Relaxed structures: amorphous As31Ge25Se44

A learned potential made each cell by melting and quenching, and DFT then relaxed it at 0 K.

A cell of the glass, with its volume free (As30Ge24Se43), relaxed in r2SCAN+rVV10:
97
Lattice="13.987 0 0 0 13.987 0 0 0 13.987" pbc="T T T"
Se 9.312 7.223 0.125
As 3.4 8.027 0.335
Se 7.233 2.314 0.666
Ge 5.28 11.137 0.841
Se 3.097 2.368 1.111
Ge 11.18 5.865 1.086
Se 13.071 7.485 1.327
Ge 8.613 12.207 1.253
As 2.239 6.17 1.58
Ge 12.404 13.829 1.557
As 4.121 4.474 1.661
Se 10.001 0.115 1.827
Se 9.792 10.215 1.771
Se 13.23 11.668 1.9
Se 3.724 9.717 2.189
As 7.922 3.96 2.266
Se 6.896 7.424 2.425
Se 6.536 12.312 2.486
As 10.326 3.44 2.639
Se 13.297 1.611 2.983
Ge 1.74 1.677 2.951
Ge 8.538 8.933 3.361
Ge 5.004 8.134 3.665
Se 2.447 13.552 3.785
As 2.93 6.803 3.899
As 3.923 4.512 4.158
Se 10.378 7.648 4.203
Se 0.626 9.577 4.217
As 6.921 2.993 4.273
Ge 13.376 11.603 4.282
As 10.505 1.814 4.519
Se 1.822 3.43 4.554
As 8.229 0.992 4.759
As 10.494 4.241 4.959
Se 7.673 10.133 5.21
Se 11.223 11.434 5.402
As 0.61 13.504 5.389
As 8.134 4.715 5.509
Se 13.9 6.073 5.472
As 6.019 8.513 5.895
Ge 11.27 9.119 5.909
Ge 13.611 8.343 5.996
Ge 2.035 6.548 6.715
Se 4.441 10.08 6.793
Se 1.418 11.855 6.912
Se 4.061 0.541 6.959
As 8.201 1.164 7.226
As 10.661 0.703 7.405
Se 0.361 2.779 7.445
As 5.692 3.619 7.518
As 8.18 3.614 7.684
Se 0.963 8.434 7.944
Se 10.642 8.578 8.156
Se 8.403 11.984 8.155
As 2.055 4.257 8.309
Ge 3.271 12.651 8.318
As 5.236 1.536 8.798
As 10.657 12.613 8.817
Se 6.979 8.227 8.928
Ge 8.765 9.791 8.978
Ge 5.102 9.7 9.079
Se 5.259 5.315 9.152
Se 12.561 5.49 9.155
Ge 13.442 1.712 9.389
As 11.022 2.042 9.478
As 3.033 2.287 9.715
As 0.039 13.312 9.742
As 5.536 11.872 10.118
Ge 0.596 4.867 10.218
Se 3.611 8.278 10.345
Ge 13.31 10.197 10.294
Se 9.207 5.985 10.539
As 2.31 13.79 10.498
As 10.345 0.064 10.835
Se 7.365 2.503 11.088
Ge 5.676 4.198 11.228
Ge 11.46 5.966 11.174
As 2.014 9.853 11.22
Se 0.245 2.806 11.33
Se 9.285 10.078 11.268
Ge 3.471 11.854 11.52
Ge 12.591 13.446 11.741
Se 3.618 3.229 11.834
Se 12.098 8.266 11.753
Ge 7.213 11.112 11.878
Se 1.477 6.133 12.061
Se 12.699 11.209 12.481
Ge 8.451 5.506 12.773
Se 6.104 5.924 12.756
As 8.804 2.992 12.948
Se 11.9 4.606 13.025
Se 7.979 13.008 13.083
Ge 13.937 7.655 13.166
Se 6.384 9.552 13.492
Se 13.221 0.851 13.58
As 1.486 9.494 13.621
Se 3.776 12.635 13.764

A cell of the glass, with its volume free (As32Ge26Se45), relaxed in r2SCAN+rVV10:
103
Lattice="14.477 0 0 0 14.477 0 0 0 14.477" pbc="T T T"
As 4.823 5.316 0.025
As 8.704 9.932 0.334
Ge 6.175 7.342 0.405
Ge 8.75 4.473 0.542
As 8.574 6.921 0.741
Se 3.676 1.458 1.191
Se 0.503 9.565 1.327
Se 2.861 12.154 1.316
Se 14.039 5.744 1.414
Ge 13.247 7.982 1.466
Se 13.135 12.981 1.522
Se 14.094 2.222 1.734
As 7.609 13.347 1.739
Ge 11.222 14.394 1.847
Ge 1.776 6.406 2.067
As 5.085 8.432 2.336
Ge 0.176 0.062 2.54
Ge 4.994 4.88 2.463
As 2.653 14.191 2.493
As 11.877 2.221 2.598
As 8.678 3.421 2.773
Se 6.313 2.999 3.155
Ge 8.154 6.935 3.16
As 1.696 8.636 3.204
As 9.617 12.991 3.185
Se 2.752 4.626 3.304
Se 6.16 12.225 3.315
Se 12.063 8.188 3.505
Ge 6.525 9.906 3.698
As 5.811 6.677 3.873
Se 9.546 5.248 4.047
Se 8.726 9.069 4.095
As 8.727 0.606 4.332
Ge 14.144 8.372 4.625
As 13.69 14.034 4.788
As 12.64 1.773 4.898
As 4.983 9.668 5.644
Se 2.062 2.296 5.718
As 13.331 4.422 5.747
As 3.039 7.766 5.827
Se 13.843 10.448 5.779
Ge 10.512 1.192 5.897
As 1.76 10.857 5.985
Se 7.273 0.396 6.194
Ge 0.861 0.365 6.432
Se 14.43 6.626 6.374
Se 4.433 13.509 6.627
Se 10.742 6.926 6.711
Se 9.482 3.118 6.852
As 4.601 6.217 6.9
As 6.379 8.058 7.013
Ge 11.28 4.655 7.237
Ge 5.628 11.461 7.195
As 0.667 3.511 7.303
Ge 2.188 12.943 7.334
Se 8.007 11.491 7.531
Se 10.848 14.016 7.548
As 2.079 9.021 7.646
Ge 12.737 7.925 7.851
Ge 8.51 13.768 7.945
Se 14.117 1.498 8.175
As 3.986 10.251 8.74
Se 4.73 1.854 8.926
Se 7.6 5.556 8.964
Se 3.922 6.586 9.226
As 5.5 8.416 9.362
Se 13.267 5.927 9.571
As 9.605 6.845 9.637
Se 1.876 13.313 9.647
As 11.138 4.802 9.723
Ge 5.321 14.028 9.731
Se 7.853 14.449 10.073
Ge 2.495 11.124 10.515
Se 11.671 8.838 10.702
Ge 0.162 10.219 10.693
Se 11.51 12.833 10.876
Se 8.547 10.61 11.011
Ge 5.246 2.473 11.106
As 6.767 5.819 11.237
As 7.476 3.466 11.562
Se 0.866 8.029 11.609
Se 12.625 1.858 11.752
As 13.156 7.196 11.768
Ge 10.772 10.844 11.853
As 8.984 6.626 12.074
Se 3.254 3.293 12.205
Se 5.364 0.358 12.365
Se 3.809 11.579 12.443
Ge 8.118 8.907 12.596
As 10.518 2.231 12.662
Se 14.358 11.327 12.929
Ge 12.538 14.006 12.853
Se 1.264 0.105 13.01
Se 5.776 8.765 13.01
Ge 3.305 1.216 13.323
Ge 1.904 12.362 13.588
Se 7.151 3.075 13.947
Se 10.205 0.169 14.118
Se 11.742 8.241 14.134
Se 10.971 4.071 14.177
Se 7.792 12.074 14.202
As 11.033 10.551 14.347
Se 2.862 6.735 14.452

A cell of the glass, with its volume free (As30Ge24Se43), relaxed in r2SCAN+rVV10:
97
Lattice="13.9576 0 0 0 13.9576 0 0 0 13.9576" pbc="T T T"
Se 13.489 1.192 0.021
Se 3.681 0.433 0.288
Se 2.914 6.93 0.36
Ge 9.113 2.49 0.508
Ge 5.764 10.032 0.511
Ge 6.379 3.983 0.78
Se 1.046 12.251 1.025
Se 10.178 12.939 1.124
Se 7.044 1.77 1.449
Ge 11.891 0.576 1.77
Se 2.392 3.609 2.031
Se 10.881 2.752 2.108
Ge 7.317 7.345 2.225
Se 13.522 6.214 2.431
Se 9.611 6.694 2.454
As 12.206 9.714 2.461
Ge 3.209 13.111 2.504
Se 5.848 5.44 2.628
As 8.817 10.41 2.578
As 5.074 10.126 2.894
Ge 13.765 11.536 2.975
As 8.851 12.89 3.119
Se 5.501 12.439 3.257
Ge 1.57 5.379 3.384
Se 3.122 7.193 3.73
Ge 13.504 8.135 3.819
As 7.09 9.159 3.92
As 12.694 13.566 3.961
Se 1.865 0.804 4.064
As 1.999 10.995 4.153
As 10.587 10.064 4.266
As 4.88 2.559 4.444
As 8.461 3.795 4.359
As 9.228 6.14 4.808
As 10.662 12.517 4.836
As 1.66 8.627 4.986
Se 1.013 4.365 5.444
As 11.559 5.509 5.418
Ge 2.686 2.652 5.491
As 9.917 2.208 5.581
Ge 6.522 3.78 5.851
Se 12.475 7.636 5.928
As 4.91 0.718 6.225
As 5.714 6.095 6.314
Ge 1.051 0.013 6.44
Se 8.285 0.683 6.396
Se 1.803 11.6 6.425
Se 7.31 11.062 7.044
As 2.934 1.456 7.572
As 6.578 1.955 7.589
Se 4.06 9.002 7.617
Se 10.812 5.489 7.721
Ge 10.498 3.143 7.776
Se 4.204 5.025 7.842
Se 7.41 7.021 7.817
Se 12.506 1.869 7.945
Ge 6.367 9.14 8.191
As 10.337 9.735 8.507
As 10.626 12.264 8.475
Ge 3.66 7.047 8.927
Ge 7.052 12.04 9.239
Se 1.361 6.901 9.318
Se 0.702 12.454 9.371
As 5.207 13.726 9.467
Se 9.058 2.988 9.628
Se 12.418 9.26 9.632
Ge 12.458 12.96 10.094
Se 9.04 13.078 10.086
As 12.812 1.452 10.281
As 12.72 5.232 10.479
Ge 8.908 9.373 10.496
As 6.551 9.982 10.492
Se 8.847 6.977 10.814
Se 4.953 6.967 10.93
As 1.357 8.739 10.923
Se 3.914 12.194 11.004
Ge 10.765 2.476 11.211
Ge 12.119 7.485 11.202
Se 6.199 0.939 11.297
Ge 1.697 13.513 11.477
Se 1.167 3.787 12.321
Ge 3.31 8.008 12.258
As 11.475 4.479 12.408
Se 12.367 12.217 12.397
Se 9.901 9.939 12.577
Se 9.713 0.991 12.73
Se 13.917 7.94 12.711
As 0.618 11.439 12.683
As 10.223 7.541 12.754
Ge 5.172 13.341 12.817
Se 4.811 3.808 12.972
Se 3.626 10.096 13.394
Se 8.372 4.58 13.601
Se 6.943 11.928 13.558
Ge 2.786 4.625 13.873
Se 6.902 8.009 13.929
As 13.316 3.602 13.954

A cell of the glass, with its volume free (As32Ge26Se45), relaxed in r2SCAN+rVV10:
103
Lattice="14.1965 0 0 0 14.1965 0 0 0 14.1965" pbc="T T T"
As 6.866 12.153 0.315
Se 0.772 5.574 0.37
Se 11.301 10.881 0.417
Se 4.641 4.365 0.527
Ge 6.916 4.093 0.67
Se 11.756 5.179 1.223
Ge 12.509 12.781 1.213
Ge 6.325 0.084 1.475
Se 4.036 0.488 1.468
Ge 9.455 5.726 1.462
Se 5.713 7.662 1.558
Se 0.562 12.23 1.68
Ge 7.707 8.935 1.869
Ge 1.399 8.681 1.992
As 2.283 6.412 2.079
Se 1.407 2.862 2.241
As 11.632 1.871 2.51
Ge 11.219 10.076 2.737
Se 8 4.369 2.789
Se 9.607 7.804 2.788
As 14.026 1.222 2.95
Se 7.44 10.992 3.06
Se 11.245 13.686 3.055
Se 13.454 8.925 3.188
Se 2.745 10.097 3.298
Se 7.26 0.432 3.643
Ge 0.559 11.188 3.94
As 4.886 3.745 4.039
Ge 2.463 3.71 4.246
As 13.319 5.564 4.257
Se 10.687 2.824 4.501
As 1.518 6.01 4.478
As 5.078 0.897 4.602
Se 3.992 12.774 4.71
Se 5.214 7.608 4.856
Ge 14.055 1.596 5.377
Ge 7.37 10.758 5.5
Ge 12.656 3.611 5.623
Ge 5.251 5.356 5.784
Se 8.983 12.528 5.937
Se 2.108 2.031 5.952
Se 13.075 13.7 6.003
As 12.357 6.955 6.158
Se 8.298 8.716 6.261
Ge 5.061 11.543 6.38
Se 7.496 5.223 6.605
As 3.014 10.1 6.857
Ge 5.959 0.838 6.957
Ge 4.394 8.077 7.014
As 10.723 11.59 7.274
As 11.47 4.921 7.355
Se 8.186 1.525 7.547
Se 14.193 7.679 7.521
Se 3.671 5.89 7.564
Se 4.811 2.641 8.031
Ge 9.432 9.697 8.094
Ge 7.007 3.505 8.157
Se 5.64 13.008 8.169
Ge 13.814 13.332 8.221
Se 0.773 3.892 8.503
As 2.018 13.011 8.609
Se 6.047 8.785 8.689
Se 10.736 7.897 8.95
As 13.331 11.014 9.005
Se 2.391 9.485 9.258
As 12.82 4.555 9.366
Se 12.856 0.892 9.462
As 9.998 12.545 9.506
Ge 13.694 6.857 9.751
Se 8.272 10.848 9.816
Se 2.599 0.728 9.898
As 9.518 4.833 10.313
Se 7.159 4.377 10.36
As 1.242 11.4 10.357
Ge 4.586 9.354 10.462
Ge 1.696 4.28 10.686
As 1.744 6.694 10.789
As 9.325 7.289 10.811
Se 11.784 11.508 10.777
Ge 0.486 1.031 10.979
Se 3.834 3.487 11.128
Se 4.76 11.529 11.459
As 12.976 8.382 11.596
Se 4.719 7.619 12.076
As 6.193 1.045 12.223
Se 0.198 3.065 12.162
Se 10.872 0.456 12.342
As 7.618 13.145 12.403
As 9.765 3.974 12.605
Se 0.308 13.507 12.62
As 10.965 7.539 12.689
Ge 0.64 7.361 12.916
As 11.817 5.23 13.006
As 3.985 0.455 13.211
Ge 3.092 2.844 13.428
As 8.239 5.682 13.521
Se 8.115 9.268 13.719
As 12.815 0.524 13.841
Ge 5.702 8.989 13.753
Se 1.456 9.378 13.91
As 4.603 11.242 13.869
As 9.283 14.138 13.997
As 7.446 1.729 14.178

A cell of the glass, with its volume free (As30Ge24Se43), relaxed in r2SCAN+rVV10:
97
Lattice="14.1925 0 0 0 14.1925 0 0 0 14.1925" pbc="T T T"
Se 1.167 11.198 0.003
Ge 4.808 13.602 0.05
Se 13.218 0.238 0.671
Se 12.435 6.092 0.718
Se 5.531 2.927 1.174
Se 11.658 10.638 1.257
Se 9.403 14.001 1.279
Se 3.701 8.483 1.445
Ge 8.805 9.305 1.51
Se 5.025 11.753 1.599
Se 1.807 4.988 1.712
Ge 14.166 6.338 2.329
As 7.605 6.064 2.4
Ge 3.562 6.379 2.466
Ge 10.384 12.211 2.511
Ge 5.5 4.876 2.574
Se 0.435 8.64 2.593
As 11.169 5.749 2.726
Ge 12.463 9.487 3.238
Se 8.463 11.086 3.22
Se 3.271 0.609 3.31
Ge 5.324 1.851 3.294
Se 7.013 8.193 3.363
As 10.469 7.999 3.551
Ge 4.079 12.567 3.626
Se 9.767 3.219 3.732
Ge 4.624 9.007 3.683
Se 7.074 0.365 3.895
Se 1.975 11.51 3.909
Se 13.074 5.297 4.174
As 11.637 13.179 4.381
Ge 8.514 5.143 4.518
As 4.98 3.794 4.735
Se 3.565 7.01 4.758
As 13.023 11.248 4.893
Ge 8.302 1.984 5.14
As 0.445 0.692 5.47
As 1.234 3.095 5.509
Se 5.441 12.329 5.566
As 10.012 6.816 5.739
As 9.7 12.819 5.955
As 7.008 3.885 6.084
Ge 2.173 10.554 6.094
Se 0.899 8.532 6.384
As 4.618 10.24 6.438
Se 8.268 8.294 6.523
As 11.76 10.076 6.679
As 2.466 0.089 6.83
Se 9.637 0.894 6.809
As 3.198 2.514 6.985
As 13.843 3.378 7.46
As 13.2 0.939 7.556
As 0.834 11.792 7.735
Se 10.962 12.017 7.853
As 13.782 9.664 8.102
As 4.682 5.018 8.172
As 4.901 7.426 8.525
As 1.135 0.648 8.83
Ge 8.777 7.92 8.83
Se 4.657 10.849 8.838
As 1.656 3.046 8.936
Se 8.566 5.536 9.018
As 2.789 6.316 9.059
Se 11.097 8.273 9.29
Ge 2.446 11.343 9.557
Se 7.81 13.288 9.61
Se 4.379 0.6 9.69
Se 9.71 2.522 9.947
As 5.767 3.767 10.075
As 7.53 9.315 10.43
Ge 2.489 13.637 10.588
As 13.879 4.945 10.661
Ge 6.041 7.36 10.706
Se 1.946 9.42 10.851
Ge 8.896 0.611 11.085
As 7.381 5.351 11.09
As 10.968 9.893 11.096
Ge 6.004 13.738 11.076
Se 13.505 2.57 11.207
Se 13.613 12.383 11.248
Se 11.625 5.548 11.375
Ge 3.124 5.815 11.45
Ge 11.252 3.242 11.614
Se 4.057 3.642 11.734
Se 10.774 13.596 11.878
Ge 0.214 10.33 12.185
As 9.063 8.752 12.296
Se 5.008 12.029 12.343
Se 0.965 5.848 12.516
Se 12.608 8.823 12.515
Se 7.078 1.108 12.555
Se 4.552 7.377 12.563
Se 2.103 0.509 12.698
Ge 0.337 13.223 13.299
Se 8.211 10.555 13.573
Se 10.427 2.797 13.793
Ge 11.031 0.51 13.948

A cell of the glass, with its volume free (As32Ge26Se45), relaxed in r2SCAN+rVV10:
103
Lattice="14.0763 0 0 0 14.0763 0 0 0 14.0763" pbc="T T T"
Se 12.35 2.655 0.226
Se 8.591 1.225 0.32
Se 9.401 5.325 0.485
Ge 9.113 11.511 0.544
Se 2.545 8.36 0.812
Ge 4.301 10.076 0.823
Se 6.951 12.343 1.32
Ge 10.69 1.473 1.372
Ge 6.59 9.143 1.404
Ge 11.91 13.409 1.483
As 13.746 6.142 1.621
Se 6.193 6.803 1.854
As 12.078 7.972 1.909
Se 2.74 3.928 2.231
Se 5.933 2.818 2.341
Se 14.048 10.922 2.316
Ge 10.597 6.015 2.387
Se 10.64 11.577 2.36
Ge 7.816 1.418 2.573
Ge 1.821 9.509 2.755
Se 3.006 0.36 2.876
As 12.403 4.427 2.947
Se 3.799 10.775 3.103
Se 13.321 0.232 3.193
As 9.81 2.522 3.504
Se 7.616 9.687 3.492
As 7.775 13.132 3.488
As 2.486 5.901 3.568
Ge 7.266 7.379 3.908
Ge 2.779 2.42 4.044
Ge 0.384 12.437 4.093
Ge 12.787 7.9 4.217
Se 9.166 6.062 4.374
As 6.266 3.667 4.554
As 2.777 12.979 4.737
Se 1.035 8.492 4.763
Ge 4.554 5.441 4.96
Se 5.908 12.924 4.995
As 12.699 5.612 5.094
Se 0.725 2.807 5.18
As 10.329 0.898 5.293
Se 11.341 9.373 5.33
As 1.035 5.155 5.534
As 4.587 2.267 5.719
Se 5.798 7.316 5.781
Se 13.412 12.023 6.336
As 6.453 10.906 6.404
Se 8.852 11.157 6.396
As 11.62 2.512 6.6
Se 3.121 10.607 6.575
Se 2.141 0.204 6.834
As 8.329 0.775 6.766
Se 3.887 4.206 6.94
Ge 13.026 9.573 7.09
As 7.761 3.009 7.543
Ge 1.482 12.117 7.476
As 10.02 4.051 7.768
Se 9.285 7.735 7.806
Se 2.201 7.396 7.87
Ge 9.311 10.003 8.44
As 11.95 0.93 8.457
As 9.705 13.835 8.552
Ge 2.837 9.537 8.694
As 6.102 11.847 8.781
As 12.339 6.208 8.998
Se 11.538 10.827 9.026
Se 0.981 3.989 9.072
Ge 11.19 2.91 9.648
Se 1.166 11.106 9.593
Se 4.808 5.311 9.679
Ge 2.431 5.803 9.658
Ge 6.985 2.186 9.795
As 9.976 6.503 9.79
As 4.393 2.081 10.029
As 6.459 8.521 9.993
Se 13.645 7.888 10.102
As 4.715 10.23 10.093
As 7.775 10.661 10.239
As 13.046 4.378 10.518
As 3.612 13.81 10.462
As 8.458 0.385 10.569
Ge 12.044 9.368 10.97
Se 7.853 3.831 11.325
Se 10.094 8.145 11.524
Se 13.412 13.962 11.459
As 9.758 2.377 11.599
Se 2.313 6.828 11.799
Ge 4.596 6.102 11.896
Ge 1.668 0.227 12.106
As 5.191 13.058 12.21
Se 6.189 7.809 12.331
Ge 4.125 2.533 12.432
Se 10.13 12.403 12.617
Se 1.765 2.492 12.819
Se 13.294 10.278 12.791
As 3.415 11.386 12.918
Ge 11.211 4.515 13.099
Ge 12.499 12.535 13.212
Se 13.265 5.851 13.397
Se 5.031 4.458 13.522
Se 5.116 0.799 13.77
Se 8.449 9.343 13.967
Se 1.874 12.847 14.017
